Relaxed structures: In0.375Ga0.625As0.3125P0.6875/In0.5Ga0.5As0.1875P0.8125 on GaAs(001)

Each layer is strained to the substrate's lattice, and an alloy is one quasirandom cell.

A superlattice of the two layers (As10Ga25In23P38), relaxed in r2SCAN:
96
Lattice="7.9917 0 0 0 7.9917 0 0 0 34.2823" pbc="T T T"
Ga 0.024 4.059 0.73
Ga 3.978 4.064 0.719
Ga 3.968 7.916 0.73
In 0.027 7.951 0.747
P 5.986 4.125 2.004
P 2.013 4.104 2.065
P 5.875 7.87 2.108
P 2.119 7.884 2.169
In 5.912 2.036 3.437
In 2.083 2.027 3.503
Ga 2.039 5.965 3.531
Ga 5.954 5.961 3.498
P 7.98 5.998 4.768
P 4.009 5.901 4.915
As 7.972 1.975 4.957
P 4.02 2.099 5.088
Ga 4.007 4.04 6.393
In 7.986 4.083 6.406
In 4.038 7.956 6.441
In 7.945 7.886 6.454
As 2.099 4.029 7.911
As 5.894 4.027 7.922
As 1.994 7.976 8.031
P 5.993 7.971 8.043
Ga 1.983 2.042 9.347
Ga 6.005 1.994 9.311
Ga 5.959 6.006 9.347
Ga 2.029 5.966 9.382
P 7.979 2.105 10.649
P 7.98 5.903 10.603
P 4.006 5.996 10.698
As 4.005 1.99 10.754
Ga 7.977 4.038 12.031
Ga 4.005 4.077 12.069
Ga 4 7.9 12.089
In 7.982 7.971 12.06
P 1.994 4.099 13.344
P 5.993 4.093 13.38
P 2.101 7.883 13.456
P 5.884 7.891 13.494
In 2.077 2.026 14.794
Ga 2.015 5.96 14.816
Ga 5.967 5.953 14.847
In 5.9 2.035 14.854
P 0.008 5.992 16.106
P 3.977 5.895 16.202
As 0.021 1.975 16.314
P 3.955 2.097 16.446
Ga 3.929 4.07 17.717
In 0.07 4.089 17.762
In 0.024 7.875 17.802
In 3.982 7.923 17.762
As 5.88 4.025 19.147
P 2.123 4.118 19.242
P 2.016 7.865 19.345
P 5.989 7.963 19.279
In 2.04 2.02 20.691
Ga 2.054 5.966 20.726
In 5.954 2.003 20.756
In 5.953 5.985 20.806
P 0.136 5.893 22.097
P 0.022 2.094 22.203
P 3.869 5.994 22.242
P 3.973 1.974 22.324
Ga 0.092 4.031 23.529
Ga 3.918 4.009 23.561
In 0.037 7.952 23.572
Ga 3.945 7.953 23.61
As 6.007 4.099 24.84
P 5.89 7.877 24.947
P 1.995 4 24.958
P 2.09 7.983 25.053
Ga 1.995 2.014 26.296
In 5.998 1.987 26.345
Ga 2.02 5.973 26.326
Ga 5.955 5.996 26.356
P 0.006 6.012 27.594
P 0.129 1.977 27.701
P 3.973 5.915 27.707
As 3.869 2.09 27.825
In 0.084 4.03 29.151
Ga 3.911 4.087 29.193
In 0.062 7.955 29.212
In 3.958 7.921 29.262
As 5.902 3.99 30.557
P 6.02 0.018 30.691
P 2.095 4.115 30.697
P 1.993 7.887 30.838
In 2.042 2.043 32.182
In 5.956 2.009 32.222
Ga 2.025 5.96 32.176
In 5.988 5.994 32.169
P 0.106 5.896 33.546
P 3.91 5.992 33.61
P 0.014 2.114 33.69
P 3.985 1.991 33.8
